Relaxed surfaces of SbMgAl3O8 (R-3m)

Miller indices refer to the conventional cell with roughly a = 5.8 Å, c = 13.9 Å. A slab's termination, or an adsorbate's site, needn't be the most stable one. Unless it was free, the lattice is the bulk crystal's, which may come from another functional.

A (10-14) slab (12 Al, 4 Mg, 32 O and 4 Sb atoms), relaxed in r2SCAN:
52
Lattice="5.7081 0 0 0 8.1643 0 0 0 26.0754" pbc="T T F"
O 4.848 0.243 6.824
O 2.229 0.045 7.513
O 3.107 5.63 7.633
Al 3.725 7.247 7.606
Sb 0.507 0.308 8.155
O 0.085 2.212 8.649
O 5.3 6.83 8.664
O 2.843 2.674 8.846
Al 2.884 4.423 8.752
Al 4.322 2.293 9.875
Al 1.346 2.446 10.01
O 1.28 0.503 10.147
O 1.531 4.512 10.067
Mg 5.649 5.684 10.124
O 4.191 0.548 10.249
O 4.116 4.468 10.158
O 5.639 2.375 11.179
Al 5.586 0.495 11.388
O 2.71 2.549 11.383
Mg 2.766 0.516 11.552
Sb 2.809 4.447 11.672
O 2.786 6.508 11.784
O 5.629 6.698 11.772
O 1.227 0.372 12.903
O 4.322 0.372 12.961
Al 1.35 6.617 13.028
Al 4.204 6.633 13.048
O 1.468 4.714 13.114
O 4.081 4.714 13.173
O 2.775 6.552 14.303
O 5.64 6.743 14.291
Sb 5.663 0.639 14.403
Mg 5.62 4.57 14.523
O 5.564 2.537 14.693
Al 2.732 4.591 14.688
O 2.785 2.711 14.896
O 1.337 4.538 15.826
O 1.262 0.618 15.918
O 4.134 4.583 15.929
O 4.385 0.574 16.008
Mg 2.795 7.566 15.951
Al 4.2 2.639 16.065
Al 1.468 2.792 16.201
O 5.697 2.412 17.229
Al 0.03 0.663 17.324
O 2.939 2.874 17.426
O 2.446 6.421 17.411
Sb 3.361 4.778 17.921
O 0.253 7.62 18.442
Al 0.871 6.003 18.469
O 5.083 5.041 18.562
O 1.993 4.843 19.251
